Tetragonal SrLi2SiTe4 from first principles

SrLi2SiTe4 was modelled from SrAg2SiTe4 (I222; itself a constructed crystal) by replacing Ag by Li, then rearranging the Si and Li atoms into a pattern of space group P-421m.

We optimised the atoms and lattice with plane-wave r2SCAN in VASP, keeping the symmetry. For comparison we relaxed it with PBEsol (VASP) and the machine-learned potential PET-OMAD-S.

Computing times, on virtual CPUs of a shared Intel Xeon server
Method | k-points | One run
r2SCAN (VASP) | 4×4×4 | not given
r2SCAN (GPAW) | 4×4×4 | 8.4 min on 8 CPUs
PBEsol (VASP) | 4×4×4 | not given
TASK (VASP) | 4×4×4 | not given
PET-OMAD-S | n/a | under 1 s on 1 CPU
One run is the wall time to compute the 16-atom cell from scratch, at fixed geometry with those k-points, plus any analysis of its bands, orbitals and charges, which differs between methods.

An atom moved by 1.0 Å as the cell relaxed, so its bonds may not be those that it was built with. The cell's proportions changed by 48% as it relaxed. A machine-learned potential finds that this structure, once disturbed, distorts and gains at least 85 meV per atom. The density of states is a broadened average over interpolated bands, and can be 20% or more from the value at the Fermi level itself.

data_SrLi2SiTe4
_symmetry_space_group_name_H-M 'P-421m'
_symmetry_Int_Tables_number 113
_cell_length_a 6.737
_cell_length_b 6.737
_cell_length_c 11.355
_cell_angle_alpha 90
_cell_angle_beta 90
_cell_angle_gamma 90
loop_
_atom_site_label
_atom_site_fract_x
_atom_site_fract_y
_atom_site_fract_z
Li1 0.5 0 0.1986
Sr1 0 0.5 0.3364
Si1 0 0 0
Li2 0 0 0.5
Te1 0.1671 0.3329 0.6011
Te2 0.2351 0.2649 0.1093

Method | Formation energy (eV/atom) | Volume per atom (Å³) | Density of states within 0.4 eV of E_F (states/eV per atom)
r2SCAN | −0.712 | 32.21 | 0.37
PBEsol | −0.573 | 30.95 | 0.37
PET-OMAD-S | −0.576 | 30.93 | n/a

It has no band gap in r2SCAN, and the states at the Fermi level are mainly Te p. With 6×6×5 k-points in place of 4×4×4, r2SCAN gives a density of states within 0.4 eV of E_F of 0.40 states/eV per atom.

At 0 K, PET-OMAD-S finds a vibration that is very soft or unstable. In r2SCAN another ordering, of space group I-42m, lies 301 meV/atom lower.